Relaxed structures from a DFT study of the reaction P=O + NH3 → P(NH2)-OH of one molecule with one P=O bond in phosphosilicate glass with one P to eight Si (modelled as Si32P4O74)

They can include metastable forms, forms that only their symmetry keeps from distorting, and reference structures, such as a clean host or a free molecule. Many lattices were held, and may come from another functional. Learned potentials proposed many of the starting structures, and made any amorphous part.

A cell of the film with the gas or its products, at a minimum along the reaction's path (3 H, 1 N, 74 O, 4 P and 32 Si atoms), relaxed in r2SCAN+rVV10:
114
Lattice="11.4814 -0.0971 -0.2241 -0.0976 11.6864 0.1578 -0.2229 0.1594 11.5289" pbc="T T T"
Si 5.234 1.021 -0.075
O 9.044 8.337 -0.015
Si 3.535 8.163 0.169
Si 11.271 2.199 0.342
O 7.825 3.56 0.276
Si 9.225 4.366 0.427
O 10.263 0.918 0.49
O 8.345 10.851 0.843
O 2.203 0.135 0.986
O 4.334 7.07 1.098
P 5.903 7.074 1.061
O 6.508 8.402 1.133
O 3.123 9.402 1.086
O 1.511 4.854 1.171
O 0.38 8.256 1.317
O 5.514 1.046 1.521
O 10.625 10.413 1.57
P 9.537 11.526 1.624
O 9.53 4.755 1.948
O 0.417 2.691 2.032
Si 2.626 10.586 2.043
P 1.454 3.871 2.237
O 6.403 6.123 2.177
O 2.78 3.068 2.485
Si 0.051 9.34 2.455
O 9.265 0.362 2.77
O 5.258 3.932 2.836
Si 5.1 0.448 2.968
O 1.415 10.044 2.962
O 3.827 11.038 2.997
Si 6.211 5.093 3.434
O 10.758 8.543 3.422
H 6.008 8.929 3.438
Si 4.03 3.144 3.531
Si 9.242 4.824 3.532
O 1.05 4.458 3.634
O 7.678 4.559 3.805
O 4.517 1.655 3.885
N 5.284 8.39 3.907
O 6.228 11.408 3.86
H 4.485 9.006 4.035
O 9.64 6.28 4.096
O 10.144 3.697 4.257
Si 10.619 7.454 4.596
Si 0.234 3.709 4.84
O 3.546 3.964 4.83
O 5.532 5.624 4.813
H 5.609 8.144 4.841
O 0.777 2.187 4.932
O 3.098 6.627 5.125
O 8.013 9.873 5.142
Si 7.011 11.142 5.228
O 0.548 6.942 5.278
O 7.784 0.834 5.537
Si 4.063 5.376 5.471
O 10.003 8.241 5.851
O 1.948 8.992 5.863
O 10.342 0.895 5.954
Si 1.939 7.373 5.981
Si 0.448 1.259 6.232
O 1.15 11.559 6.248
O 0.49 4.41 6.276
Si 8.647 8.953 6.323
Si 8.914 1.362 6.538
O 6.012 10.772 6.476
O 3.605 10.889 6.637
O 8.758 2.951 6.738
O 7.616 7.771 6.747
Si 2.067 10.332 6.738
O 4.004 5.139 7.073
O 4.712 8.642 7.094
P 4.834 10.094 7.204
O 2.082 6.876 7.532
O 0.813 2.167 7.553
O 8.456 5.372 7.634
O 9.025 9.886 7.571
Si 0.561 3.772 7.785
O 8.806 0.693 8.022
Si 8.999 3.901 8.029
Si 7.715 6.764 8.008
Si 2.915 5.635 8.194
O 10.612 3.924 8.313
O 1.744 9.961 8.278
O 1.814 4.474 8.541
O 11.093 11.274 8.539
O 6.257 6.492 8.624
Si 9.492 11.028 8.596
O 4.965 10.629 8.665
O 8.618 7.534 9.102
O 8.133 3.308 9.275
Si 0.939 10.744 9.437
O 3.818 5.99 9.506
O 2.008 0.21 9.849
Si 5.405 5.829 9.813
O 5.757 4.263 9.93
O 9.191 10.624 10.104
Si 5.209 10.123 10.197
O 10.9 7.277 10.334
O 6.774 9.813 10.328
Si 6.946 3.273 10.384
Si 9.298 7.292 10.532
O 4.27 8.842 10.496
O 6.231 1.841 10.625
O 0.539 9.758 10.637
Si 2.109 1.16 11.148
O 3.565 1.884 11.138
O 0.815 2.146 11.116
O 8.848 5.857 11.077
O 1.994 7.629 11.099
Si 8.16 9.927 11.128
O 5.936 6.484 11.23
O 4.781 11.321 11.172
Si 0.528 8.273 11.282
O 10.187 3.602 11.351

A cell of the film with the gas or its products, at a minimum along the reaction's path (3 H, 1 N, 74 O, 4 P and 32 Si atoms), relaxed in r2SCAN+rVV10:
114
Lattice="11.4814 -0.0971 -0.2241 -0.0976 11.6864 0.1578 -0.2229 0.1594 11.5289" pbc="T T T"
O 9.014 8.306 -0.034
O 7.808 3.485 0.246
Si 3.5 8.149 0.18
Si 11.253 2.183 0.3
Si 9.195 4.308 0.407
O 10.241 0.91 0.465
O 8.357 10.811 0.886
O 2.244 0.17 1.024
O 1.378 4.932 1.138
O 4.302 7.065 1.136
P 5.872 7.063 1.058
O 3.078 9.394 1.08
O 6.455 8.395 1.237
O 0.397 8.243 1.358
O 5.445 1.128 1.474
O 10.67 10.416 1.53
P 9.565 11.514 1.624
O 9.509 4.656 1.935
O 0.41 2.702 1.98
Si 2.646 10.591 2.054
P 1.398 3.923 2.182
O 6.371 6.1 2.163
O 2.774 3.195 2.375
Si 0.069 9.355 2.472
O 9.339 0.35 2.779
O 5.287 3.882 2.839
Si 5.09 0.499 2.925
O 1.435 10.06 2.981
O 3.906 10.979 2.967
Si 6.218 5.059 3.418
O 10.748 8.599 3.448
Si 3.981 3.166 3.471
Si 9.249 4.806 3.515
H 6.326 8.95 3.515
O 1.013 4.456 3.603
O 4.358 1.65 3.815
O 7.684 4.576 3.821
O 6.286 11.605 3.789
O 9.674 6.282 4.004
H 4.913 9.357 4.233
O 10.128 3.693 4.277
N 5.908 9.206 4.416
Si 10.645 7.44 4.562
O 5.51 5.696 4.74
Si 0.225 3.696 4.82
O 3.52 4.018 4.761
O 0.752 2.171 4.911
O 3.145 6.705 5.083
H 5.979 8.411 5.058
Si 6.912 10.912 5.133
O 0.598 6.932 5.172
O 8.199 9.878 5.189
Si 4.051 5.409 5.425
O 7.734 0.639 5.506
O 1.93 9.013 5.844
O 10.312 0.868 5.945
Si 1.944 7.397 5.936
O 10.062 8.123 5.889
Si 0.407 1.249 6.216
O 0.512 4.417 6.239
O 1.133 11.559 6.251
Si 8.748 8.922 6.357
Si 8.825 1.243 6.473
O 6.009 10.749 6.539
O 8.658 2.845 6.688
O 7.646 7.776 6.748
Si 2.043 10.336 6.748
O 3.585 10.887 6.678
O 3.977 5.143 7.021
O 4.669 8.63 7.099
P 4.817 10.082 7.236
O 0.797 2.168 7.525
O 8.382 5.308 7.537
O 2.064 6.873 7.478
O 9.162 9.777 7.648
Si 0.532 3.77 7.745
Si 8.934 3.834 7.936
O 8.759 0.615 7.988
Si 7.719 6.721 7.974
O 10.552 3.9 8.217
Si 2.888 5.633 8.152
O 1.689 9.93 8.272
O 1.776 4.486 8.515
O 6.254 6.494 8.604
Si 9.498 11.011 8.614
O 11.09 11.32 8.601
O 4.934 10.597 8.706
O 8.652 7.427 9.085
O 8.095 3.291 9.226
O 3.803 5.989 9.459
Si 0.907 10.698 9.456
Si 5.387 5.84 9.784
O 5.744 4.281 9.941
O 9.166 10.639 10.128
O 1.916 11.797 10.06
Si 5.189 10.11 10.234
Si 6.921 3.25 10.342
O 10.877 7.18 10.419
O 6.749 9.788 10.386
Si 9.272 7.234 10.546
O 4.261 8.818 10.53
O 6.185 1.824 10.55
O 0.468 9.681 10.617
Si 2.097 1.134 11.142
O 3.533 1.888 11.059
O 0.794 2.104 11.082
O 8.765 5.827 11.116
O 1.974 7.598 11.108
Si 8.158 9.918 11.144
O 5.895 6.531 11.207
O 4.757 11.31 11.204
O 10.168 3.582 11.295
Si 0.5 8.22 11.315
Si 4.972 1.193 11.409

A cell of the film with the gas or its products, at a minimum along the reaction's path (3 H, 1 N, 74 O, 4 P and 32 Si atoms), relaxed in r2SCAN+rVV10:
114
Lattice="11.4814 -0.0971 -0.2241 -0.0976 11.6864 0.1578 -0.2229 0.1594 11.5289" pbc="T T T"
Si 5.2 1.052 -0.065
O 10.417 3.489 -0.091
O 9.114 8.404 -0.006
Si 11.273 2.244 0.436
O 7.852 3.519 0.368
Si 9.208 4.391 0.511
O 10.275 0.959 0.639
O 3.053 9.437 0.897
O 8.401 10.843 0.906
O 4.117 7.033 0.952
O 2.187 0.152 1.061
O 1.549 4.925 1.235
O 6.586 8.37 1.205
O 0.421 8.217 1.276
O 5.465 1.077 1.536
P 5.638 7.105 1.466
O 10.705 10.4 1.573
P 9.601 11.492 1.709
H 6.406 9.002 1.925
O 9.525 4.789 2.029
Si 2.647 10.529 1.997
O 0.455 2.76 2.104
O 6.419 5.922 2.196
P 1.497 3.938 2.298
Si 0.098 9.28 2.436
O 2.825 3.139 2.538
O 9.334 0.223 2.894
N 5.044 7.837 2.929
O 1.483 9.936 2.948
O 3.896 10.913 2.913
Si 5.068 0.404 2.956
O 5.351 3.751 3.014
H 4.109 7.569 3.216
O 10.79 8.48 3.394
Si 6.26 4.978 3.528
Si 4.029 3.068 3.638
Si 9.284 4.815 3.62
O 1.105 4.522 3.702
H 5.652 7.807 3.745
O 6.246 11.402 3.81
O 4.392 1.527 3.922
O 7.736 4.516 3.945
O 9.681 6.262 4.204
O 10.213 3.683 4.299
Si 10.643 7.475 4.643
Si 0.301 3.745 4.901
O 3.574 3.917 4.935
O 5.535 5.608 4.852
O 0.882 2.237 4.999
O 3.123 6.613 5.18
O 7.923 9.867 5.181
Si 7.026 11.214 5.197
O 7.857 0.9 5.428
O 0.574 7.009 5.375
Si 4.08 5.348 5.554
O 9.978 8.317 5.836
O 2.025 9.028 5.914
O 10.379 1.022 5.967
Si 1.989 7.408 6.051
Si 0.491 1.315 6.289
O 0.519 4.459 6.336
O 1.143 11.586 6.299
Si 8.601 8.96 6.351
O 5.978 11.013 6.443
Si 8.92 1.442 6.5
O 3.588 10.988 6.737
O 8.715 3.016 6.766
O 7.61 7.759 6.798
Si 2.075 10.37 6.794
O 4.827 8.777 6.991
O 4.024 5.152 7.158
P 4.881 10.223 7.185
O 0.846 2.218 7.619
O 2.155 6.928 7.599
O 8.972 9.903 7.597
O 8.385 5.394 7.738
Si 0.567 3.824 7.85
O 8.757 0.728 7.956
Si 8.966 3.928 8.087
Si 7.667 6.801 8.102
O 10.591 3.953 8.34
Si 2.953 5.675 8.294
O 1.708 9.978 8.319
O 11.054 11.326 8.495
O 1.808 4.54 8.616
Si 9.452 11.086 8.566
O 5.08 10.697 8.662
O 6.236 6.612 8.8
O 8.617 7.577 9.152
O 8.123 3.316 9.341
Si 0.854 10.756 9.447
O 3.832 6.032 9.613
O 1.922 0.184 9.927
Si 5.416 5.967 10.048
O 5.803 4.393 10.091
O 9.162 10.762 10.099
Si 5.247 10.164 10.188
O 10.862 7.184 10.361
O 4.303 8.877 10.419
O 6.794 9.829 10.419
Si 6.94 3.326 10.464
O 6.181 1.905 10.645
Si 9.269 7.289 10.581
O 0.337 9.753 10.588
O 1.935 7.71 10.861
O 3.518 1.875 11.143
Si 8.219 9.985 11.132
Si 2.063 1.154 11.206
O 0.787 2.161 11.187
O 8.775 5.881 11.162
Si 0.469 8.265 11.215
O 4.799 11.344 11.181
O 5.865 6.646 11.454
Si 3.252 8.336 11.523

A cell of the film after the reaction (3 H, 1 N, 74 O, 4 P and 32 Si atoms), relaxed in r2SCAN+rVV10:
114
Lattice="11.4814 -0.0971 -0.2241 -0.0976 11.6864 0.1578 -0.2229 0.1594 11.5289" pbc="T T T"
O 10.379 3.446 -0.091
Si 5.161 1.083 0.031
O 9.003 8.37 0.038
Si 3.492 8.102 0.053
O 7.812 3.658 0.378
Si 11.258 2.241 0.475
Si 9.233 4.43 0.502
O 10.25 0.962 0.683
O 8.37 10.86 0.942
O 4.252 7.044 0.98
O 3.012 9.351 0.959
O 2.231 0.135 1.057
H 8.066 7.326 1.181
O 1.427 4.965 1.258
P 5.887 6.909 1.321
O 0.337 8.191 1.279
O 10.667 10.387 1.548
O 5.362 1.091 1.639
O 7.498 6.716 1.679
P 9.585 11.49 1.742
N 5.945 8.49 1.813
O 9.607 4.806 2.01
Si 2.616 10.491 1.999
O 0.446 2.761 2.136
H 5.089 8.964 2.08
P 1.441 3.988 2.331
O 5.551 5.766 2.361
H 6.736 8.763 2.385
Si 0.054 9.274 2.433
O 2.816 3.269 2.556
O 9.337 0.189 2.94
O 1.426 9.949 2.946
O 3.903 10.779 2.914
Si 4.939 0.376 3.03
O 5.393 3.465 3.335
O 10.734 8.513 3.401
Si 6.091 4.895 3.621
Si 9.228 4.887 3.574
Si 3.908 2.995 3.747
O 1.016 4.546 3.735
O 7.658 4.666 3.8
O 6.135 11.467 3.928
O 4.063 1.4 3.951
O 9.655 6.3 4.207
O 10.098 3.728 4.312
Si 10.612 7.505 4.651
Si 0.186 3.772 4.92
O 0.773 2.261 5.009
O 3.431 3.876 5.016
O 5.471 5.499 5.005
O 3.083 6.598 5.239
O 7.882 9.894 5.183
Si 6.97 11.228 5.268
O 0.547 7.052 5.378
O 7.813 0.904 5.499
Si 3.983 5.3 5.627
O 9.953 8.35 5.844
O 2.027 9.052 5.941
O 10.338 0.994 6.027
Si 1.958 7.43 6.072
Si 0.448 1.328 6.307
Si 8.568 8.982 6.343
O 1.137 11.616 6.322
O 0.406 4.47 6.367
O 5.98 10.978 6.547
Si 8.885 1.437 6.561
O 8.671 3.012 6.807
O 7.58 7.772 6.773
Si 2.065 10.394 6.824
O 3.583 11.008 6.807
O 3.901 5.104 7.228
O 4.78 8.79 7.178
P 4.858 10.24 7.304
O 0.805 2.233 7.633
O 2.074 6.951 7.629
O 8.945 9.92 7.595
O 8.398 5.417 7.744
Si 0.49 3.828 7.876
O 8.736 0.732 8.026
Si 8.917 3.935 8.119
Si 7.615 6.799 8.061
Si 2.84 5.687 8.329
O 1.681 9.999 8.344
O 10.53 3.928 8.399
Si 9.429 11.074 8.595
O 11.029 11.318 8.571
O 1.695 4.569 8.67
O 6.16 6.516 8.675
O 5.07 10.772 8.763
O 8.468 7.616 9.166
O 8.044 3.344 9.363
Si 0.876 10.802 9.487
O 3.757 6.047 9.627
O 1.949 0.263 9.902
Si 5.35 5.922 9.94
O 5.7 4.354 10.097
O 9.107 10.688 10.111
O 10.834 7.401 10.222
Si 5.167 10.192 10.281
O 4.218 8.907 10.429
Si 6.891 3.354 10.512
Si 9.259 7.338 10.521
O 6.694 9.798 10.585
O 0.463 9.842 10.702
O 6.183 1.92 10.785
O 1.921 7.649 10.943
O 8.923 5.889 11.09
Si 2.07 1.181 11.223
O 3.506 1.939 11.189
O 0.769 2.148 11.229
Si 0.488 8.311 11.233
Si 8.156 9.995 11.183
O 5.919 6.66 11.294
O 4.729 11.377 11.271

A cell of the film with the gas or its products, at a minimum along the reaction's path (3 H, 1 N, 74 O, 4 P and 32 Si atoms), relaxed in r2SCAN+rVV10:
114
Lattice="11.5615 0.1275 0.0346 0.1273 11.7925 -0.2104 0.0342 -0.2102 11.7808" pbc="T T T"
O 5.128 10.643 0.197
O 9.993 3.335 0.311
O 9.412 8.471 0.325
O 1.575 10.643 0.78
O 3.669 3.783 1.293
O 10.98 6.622 1.281
O 1.538 5.321 1.507
O 5.713 8.281 1.541
Si 5.099 9.787 1.551
Si 9.798 7.712 1.689
Si 9.797 3.472 1.897
O 3.914 6.415 1.992
Si 3.051 5.053 2.112
O 3.6 9.628 2.128
O 8.392 4.206 2.181
Si 2.167 10.359 2.249
P 0.223 5.644 2.3
O 8.59 6.849 2.277
O 11.05 4.378 2.421
Si 5.288 7.06 2.548
O 6.02 10.77 2.461
O 9.852 2.026 2.594
O 6.317 5.814 2.628
O 10.275 8.702 2.832
Si 7.883 5.559 2.922
O 10.641 11.283 2.95
O 1.116 9.462 3.061
O 2.426 11.733 3.052
Si 11.13 9.843 3.531
O 0.373 6.278 3.6
Si 10.329 0.982 3.735
O 2.872 4.79 3.681
O 8.139 10.209 3.77
P 6.824 10.836 3.776
O 5.206 7.734 4.032
O 2.675 2.323 4.142
O 0.23 1.299 4.223
O 6.694 0.589 4.257
Si 1.822 0.986 4.373
O 8.211 5.386 4.49
Si 2.431 3.761 4.829
O 5.847 10.22 4.834
O 9.229 1.014 4.941
O 7.464 2.974 5.184
O 11.097 9.873 5.16
Si 7.682 1.387 5.287
Si 5.673 8.648 5.278
O 0.907 3.829 5.364
O 9.892 3.759 5.745
Si 8.353 4.265 5.659
O 2.111 0.52 5.903
O 7.045 8.102 5.925
O 1.989 9.082 5.864
O 3.398 4.005 6.098
O 3.016 6.62 6.269
Si 11.326 3.471 6.439
O 4.544 8.724 6.408
Si 0.539 9.58 6.391
O 7.173 0.822 6.741
Si 3.054 8.184 6.679
O 0.05 1.804 6.895
H 9.922 0.611 6.965
O 7.75 4.948 6.987
Si 3.604 5.306 7.022
Si 1.182 0.678 7.228
O 0.636 10.996 7.201
O 5.176 5.458 7.294
O 9.26 7.596 7.288
Si 7.728 8.081 7.389
H 9.378 11.025 7.399
O 11.604 8.586 7.47
N 9.404 0.231 7.755
O 11.421 4.352 7.765
O 8.628 2.528 8.044
Si 6.619 5.482 8.009
O 7.769 9.573 8.024
P 7.762 1.317 8.132
O 2.751 8.371 8.243
Si 10.464 7.861 8.335
O 2.769 5.146 8.383
O 6.945 7.04 8.358
O 2.028 1.099 8.546
H 9.96 0.405 8.602
O 6.38 2.074 8.725
O 10.92 6.5 9.041
Si 11.148 4.923 9.219
O 7.588 0.203 9.263
Si 7.364 10.446 9.327
O 6.571 4.651 9.389
O 10.037 8.82 9.547
O 5.791 10.218 9.466
Si 2.447 8.362 9.812
Si 6.567 3.13 9.944
O 9.857 4.245 9.945
Si 2.305 5.329 9.909
O 3.622 11.481 10.036
Si 2.341 0.814 10.12
O 10.157 1.674 10.1
O 0.889 4.567 10.116
O 1.24 9.365 10.181
O 2.105 6.877 10.305
O 3.788 8.865 10.548
Si 4.571 10.274 10.492
P 9.525 2.873 10.637
O 8.153 10.064 10.692
O 0.997 0.207 10.786
O 7.968 2.884 10.786
O 3.452 4.703 10.828
O 2.861 2.128 10.914
O 5.385 2.945 11.043
Si 9.609 9.407 10.98
Si 0.767 10.55 11.19
Si 3.863 3.282 11.471
O 10.736 10.479 11.45

A cell of the film with the gas or its products, at a minimum along the reaction's path (3 H, 1 N, 74 O, 4 P and 32 Si atoms), relaxed in r2SCAN+rVV10:
114
Lattice="11.5615 0.1275 0.0346 0.1273 11.7925 -0.2104 0.0342 -0.2102 11.7808" pbc="T T T"
O 9.348 8.399 0.224
O 9.985 3.399 0.339
O 5.076 10.633 0.273
O 1.842 10.804 0.785
O 10.936 6.583 1.219
O 3.664 3.824 1.335
O 1.529 5.361 1.495
O 5.732 8.22 1.516
Si 9.758 7.681 1.611
Si 5.18 9.746 1.596
Si 9.822 3.486 1.933
O 3.894 6.434 2.03
Si 3.02 5.085 2.144
O 8.405 4.187 2.236
P 0.204 5.678 2.274
O 8.575 6.833 2.279
O 3.72 9.633 2.271
Si 2.278 10.364 2.277
O 11.072 4.394 2.447
O 6.27 10.619 2.443
O 9.903 2.039 2.609
O 6.305 5.766 2.609
Si 5.297 7.032 2.556
O 10.235 8.746 2.676
O 1.127 9.388 2.803
O 10.679 11.3 2.801
Si 7.87 5.547 2.939
O 2.47 11.642 3.235
Si 11.18 9.837 3.347
O 0.326 6.364 3.55
Si 10.38 0.947 3.706
O 2.801 4.816 3.701
P 6.893 10.764 3.852
O 5.266 7.694 4.041
O 2.644 2.337 4.103
O 8.209 10.17 4.062
O 6.73 0.534 4.258
O 0.253 1.229 4.268
Si 1.85 0.983 4.455
O 8.154 5.389 4.521
Si 2.369 3.756 4.826
O 5.801 10.196 4.813
O 9.274 0.963 4.916
O 11.18 9.899 4.934
O 7.487 2.925 5.165
Si 7.74 1.345 5.258
O 0.843 3.804 5.348
Si 5.575 8.64 5.311
Si 8.325 4.245 5.665
O 9.869 3.8 5.797
O 1.782 9.153 5.87
O 2.165 0.69 6.012
O 3.305 4.016 6.115
O 6.892 8.124 6.092
O 2.891 6.641 6.183
O 4.35 8.766 6.312
Si 0.264 9.692 6.411
H 9.235 10.092 6.401
Si 11.303 3.479 6.483
H 10.017 11.519 6.457
Si 2.847 8.223 6.594
O 7.242 0.772 6.737
N 9.999 10.584 6.87
O 11.563 1.95 6.984
O 7.665 4.842 7.01
Si 3.516 5.369 6.966
O 5.112 5.5 7.172
Si 1.177 0.744 7.306
O 0.763 11.034 7.273
O 9.133 7.644 7.392
O 11.551 8.504 7.401
Si 7.579 8.027 7.549
O 11.46 4.405 7.786
O 8.741 2.365 7.913
H 9.797 10.709 7.858
Si 6.498 5.401 7.974
P 7.705 1.358 8.118
O 2.645 8.291 8.185
Si 10.424 7.89 8.343
O 7.512 9.446 8.3
O 2.784 5.247 8.388
O 6.867 6.9 8.46
O 1.992 1.231 8.63
O 6.436 1.917 8.863
O 8.075 0.108 8.958
O 10.836 6.54 9.095
Si 11.18 4.983 9.241
O 6.357 4.502 9.309
Si 7.494 10.584 9.424
O 10.09 8.94 9.527
O 5.965 10.912 9.7
Si 2.627 8.424 9.761
O 9.902 4.245 9.945
Si 2.387 5.421 9.933
Si 6.517 3.087 10.039
O 0.932 4.727 10.144
O 3.576 11.597 10.137
Si 2.264 0.89 10.19
O 10.096 1.671 10.15
O 4.078 9.008 10.197
O 1.451 9.402 10.266
O 2.374 6.964 10.399
Si 4.651 10.482 10.514
P 9.54 2.903 10.671
O 0.931 0.228 10.819
O 7.961 2.972 10.793
O 3.515 4.691 10.807
O 8.322 10.257 10.771
O 2.751 2.189 11.029
Si 9.707 9.427 11.013
O 5.339 2.837 11.108
Si 0.909 10.553 11.267
Si 3.824 3.288 11.526
O 10.915 10.326 11.614

A cell of the film with the gas or its products, at a minimum along the reaction's path (3 H, 1 N, 74 O, 4 P and 32 Si atoms), relaxed in r2SCAN+rVV10:
114
Lattice="11.5615 0.1275 0.0346 0.1273 11.7925 -0.2104 0.0342 -0.2102 11.7808" pbc="T T T"
O 5.153 10.639 0.103
O 10.149 3.541 0.373
O 9.243 8.507 0.392
O 1.423 10.593 0.745
O 3.641 3.798 1.141
O 10.89 6.632 1.262
O 1.501 5.36 1.376
Si 5.09 9.847 1.503
O 5.705 8.34 1.552
Si 9.741 7.753 1.727
O 3.916 6.423 1.85
Si 9.857 3.571 1.964
Si 3.028 5.075 1.959
O 3.573 9.699 2.022
O 8.434 4.285 2.183
Si 2.138 10.404 2.181
P 0.244 5.734 2.254
O 5.94 10.863 2.447
O 11.089 4.47 2.545
O 6.306 5.844 2.544
O 8.602 6.912 2.47
Si 5.255 7.077 2.492
O 9.871 2.087 2.575
O 10.364 8.755 2.774
O 10.725 11.333 2.896
Si 7.843 5.584 2.965
O 2.27 0.022 3.142
O 1.184 9.515 3.108
O 2.835 4.814 3.525
O 0.506 6.441 3.496
Si 11.184 9.89 3.51
O 8.138 10.108 3.495
Si 10.372 1.02 3.7
P 6.86 10.78 3.696
O 5.12 7.672 4.007
O 2.685 2.374 4.08
O 0.255 1.407 4.169
O 6.804 0.486 4.324
Si 1.832 1.039 4.297
O 8.021 5.293 4.538
Si 2.455 3.828 4.726
O 5.949 10.104 4.774
O 9.329 0.96 4.933
O 11.101 9.908 5.129
O 7.463 2.817 5.24
Si 5.67 8.565 5.244
Si 7.803 1.247 5.388
O 0.966 3.953 5.37
O 9.902 3.772 5.577
Si 8.311 4.145 5.656
O 2.098 0.567 5.832
O 3.507 4.091 5.914
O 7.023 7.912 5.853
O 1.967 9.155 5.997
O 3.061 6.685 6.245
Si 11.319 3.566 6.348
O 4.558 8.759 6.389
Si 0.487 9.697 6.403
Si 3.07 8.233 6.73
O 7.371 0.525 6.798
O 0.076 1.924 6.864
Si 3.628 5.329 6.929
O 7.751 4.744 7.051
O 0.546 11.139 7.149
Si 1.18 0.758 7.166
O 9.321 7.44 7.216
O 5.175 5.415 7.341
Si 7.777 7.926 7.288
H 9.747 1.865 7.52
O 11.484 8.814 7.537
O 8.829 2.179 7.577
O 11.139 4.398 7.699
O 7.761 9.407 7.908
Si 6.631 5.392 8.024
O 2.676 5.069 8.194
P 7.807 0.997 8.264
O 7.024 6.928 8.319
Si 10.468 7.855 8.293
O 2.816 8.322 8.322
O 2.078 1.1 8.482
O 6.826 2.177 8.753
O 11.278 6.602 8.883
O 6.786 -0.083 8.998
N 9.1 0.327 9.02
H 9.914 0.925 9.172
Si 11.185 5.028 9.15
Si 7.138 10.172 9.179
O 6.561 4.641 9.457
O 5.679 9.565 9.465
O 9.839 8.522 9.601
H 9.042 11.603 9.66
Si 2.348 5.158 9.76
O 3.682 11.281 9.816
O 10.537 2.32 9.938
Si 2.397 8.2 9.871
Si 2.406 0.641 10.014
Si 6.724 3.15 10.034
O 0.913 4.442 9.978
O 9.844 4.701 10.074
O 1.097 9.098 10.217
O 2.225 6.668 10.294
O 3.539 4.421 10.524
Si 4.525 10.063 10.457
O 8.066 10.052 10.537
O 1.039 -0.009 10.611
P 9.705 3.258 10.689
O 8.165 3.017 10.832
O 3.591 8.792 10.774
O 2.987 1.87 10.918
Si 9.466 9.321 10.932
O 5.508 2.803 11.052
Si 0.689 10.401 11.105
O 10.629 10.422 11.281
Si 3.931 3.115 11.376

A cell of the film after the reaction (3 H, 1 N, 74 O, 4 P and 32 Si atoms), relaxed in r2SCAN+rVV10:
114
Lattice="11.5615 0.1275 0.0346 0.1273 11.7925 -0.2104 0.0342 -0.2102 11.7808" pbc="T T T"
O 5.166 10.597 0.099
O 10.14 3.638 0.35
O 9.271 8.509 0.441
O 1.443 10.636 0.707
O 3.646 3.711 1.247
O 10.926 6.637 1.284
O 1.516 5.313 1.403
Si 5.082 9.815 1.502
O 5.7 8.31 1.56
O 3.929 6.377 1.818
Si 9.755 7.729 1.763
Si 9.877 3.571 1.958
Si 3.042 5.037 1.996
O 3.556 9.679 2
O 8.437 4.223 2.234
Si 2.133 10.41 2.151
P 0.268 5.725 2.276
O 9.947 2.064 2.501
O 6.314 5.804 2.52
O 8.616 6.853 2.462
Si 5.256 7.032 2.48
O 5.921 10.832 2.453
O 11.092 4.472 2.565
O 10.676 11.299 2.815
O 10.332 8.707 2.862
Si 7.839 5.543 2.973
O 2.275 0.021 3.123
O 1.157 9.517 3.051
O 0.54 6.434 3.513
Si 11.166 9.895 3.491
O 2.87 4.862 3.58
O 8.089 10.09 3.571
Si 10.343 0.977 3.653
P 6.797 10.746 3.733
O 2.544 2.425 4.005
O 5.106 7.598 4.003
O 0.212 1.288 4.223
Si 1.814 1.03 4.28
O 6.703 0.448 4.38
O 7.985 5.278 4.555
Si 2.375 3.853 4.727
O 9.247 0.928 4.829
O 5.856 10.05 4.772
O 11.116 10.003 5.106
O 7.423 2.793 5.239
Si 5.631 8.5 5.242
O 0.883 4.039 5.345
Si 7.759 1.222 5.375
O 9.878 3.709 5.515
Si 8.298 4.104 5.64
O 2.195 0.594 5.802
O 7.008 7.904 5.85
O 3.398 4.006 5.962
O 1.91 9.111 5.998
O 2.939 6.614 6.233
Si 11.278 3.56 6.331
O 4.503 8.652 6.377
Si 0.472 9.76 6.396
Si 3.002 8.164 6.713
O 7.37 0.563 6.826
O 0.229 1.998 6.869
Si 3.643 5.302 6.879
O 5.237 5.466 7.018
Si 1.287 0.806 7.143
O 7.785 4.677 7.069
O 0.625 11.201 7.125
O 9.314 7.417 7.212
Si 7.767 7.901 7.283
O 8.938 2.06 7.511
O 11.364 8.971 7.551
O 10.953 4.368 7.686
Si 6.58 5.367 7.905
O 7.771 9.375 7.913
H 9.522 2.449 8.199
P 7.93 0.966 8.269
O 2.943 5.076 8.298
O 7.008 6.875 8.286
Si 10.468 7.874 8.264
O 2.77 8.259 8.305
O 2.172 1.112 8.478
H 10.137 0.519 8.693
O 11.406 6.635 8.698
N 9.223 0.122 8.867
O 6.887 -0.066 9.04
O 7.101 2.17 8.961
Si 11.195 5.091 9.078
Si 7.188 10.173 9.183
O 6.265 4.581 9.284
O 5.707 9.6 9.44
H 9.281 11.617 9.623
O 9.858 8.383 9.656
O 10.091 2.472 9.845
O 0.934 4.417 9.828
Si 2.378 5.153 9.789
O 3.675 11.252 9.842
Si 2.398 8.172 9.864
Si 2.422 0.627 10.015
Si 6.663 3.233 10.069
O 9.905 4.93 10.121
O 1.123 9.1 10.207
O 2.178 6.655 10.32
Si 4.545 10.036 10.446
O 1.014 -0.002 10.549
O 8.093 9.994 10.541
P 9.556 3.516 10.721
O 3.446 4.42 10.709
O 3.631 8.741 10.728
Si 9.488 9.268 10.939
O 2.969 1.836 10.968
O 8.016 3.534 10.981
O 5.464 2.805 11.071
Si 0.697 10.407 11.074
O 10.641 10.395 11.243
Si 3.896 3.079 11.46
